Relaxed point defects in TeSr2LiSb (P63/mmc)

Each is one defect in a periodic cell, named by the atoms that it adds and removes. Nearby atoms may have rearranged, and its site needn't be the most stable one. Unless it was free, the lattice is the bulk crystal's, which may come from another functional.

One Te vacancy (Li14Sb14Sr28Te13), relaxed in r2SCAN+rVV10:
69
Lattice="9.5028 8.2297 0 2.3757 -12.3445 0 0 0 -16.1261" pbc="T T T"
Sr 2.375 -9.653 -14.256
Sr 9.548 -5.461 -14.256
Sr 2.331 -1.345 -14.256
Sr 4.751 -5.486 -14.241
Sr 7.12 -1.371 -14.238
Sr 4.755 2.749 -14.238
Sr 9.506 2.737 -14.238
Li 4.751 -8.229 -12.114
Sb 2.376 -6.866 -12.112
Sb 7.134 -6.854 -12.112
Li 2.376 -4.115 -12.114
Li 7.127 -4.115 -12.114
Sb 4.744 -2.74 -12.112
Sb 9.503 -2.744 -12.103
Li 0 0 -12.112
Li 4.747 -0.001 -12.112
Li 9.505 -0.003 -12.112
Sb 2.375 1.372 -12.103
Sb 7.127 1.372 -12.101
Li 7.129 4.119 -12.112
Sb 9.504 5.487 -12.103
Sr 2.376 -9.601 -9.96
Sr 4.751 -5.486 -9.964
Sr 9.503 -5.487 -9.96
Sr 2.376 -1.372 -9.96
Sr 7.123 -1.371 -9.959
Sr 4.754 2.746 -9.959
Sr 9.504 2.74 -9.959
Te 4.751 -8.228 -8.064
Te 2.377 -4.115 -8.064
Te 7.126 -4.116 -8.064
Te 0 0 -8.063
Te 4.752 0.001 -8.062
Te 9.501 0 -8.062
Te 7.128 4.113 -8.062
Sr 2.374 -6.855 -6.167
Sr 7.125 -6.861 -6.167
Sr 4.755 -2.744 -6.167
Sr 9.503 -2.743 -6.166
Sr 2.376 1.372 -6.166
Sr 7.127 1.372 -6.162
Sr 9.503 5.486 -6.166
Sb 2.375 -9.602 -4.023
Li 4.75 -8.233 -4.014
Sb 4.751 -5.486 -4.025
Sb 9.504 -5.487 -4.023
Li 2.373 -4.112 -4.014
Li 7.131 -4.114 -4.014
Sb 2.376 -1.371 -4.023
Sb 7.134 -1.375 -4.014
Li 0 0 -4.014
Li 4.752 0 -4.012
Li 9.502 0 -4.012
Sb 4.745 2.739 -4.014
Sb 9.502 2.751 -4.014
Li 7.127 4.115 -4.012
Sr 2.372 -6.852 -1.888
Sr 7.123 -6.864 -1.888
Sr 9.547 -2.769 -1.87
Sr 4.759 -2.743 -1.888
Sr 2.331 1.346 -1.87
Sr 7.127 1.372 -1.886
Sr 9.503 5.538 -1.87
Te 4.742 -8.241 -0.001
Te 2.371 -4.101 -0.001
Te 7.142 -4.118 -0.001
Te 4.737 0.003 0.001
Te 9.508 -0.014 0.001
Te 7.137 4.126 0.001
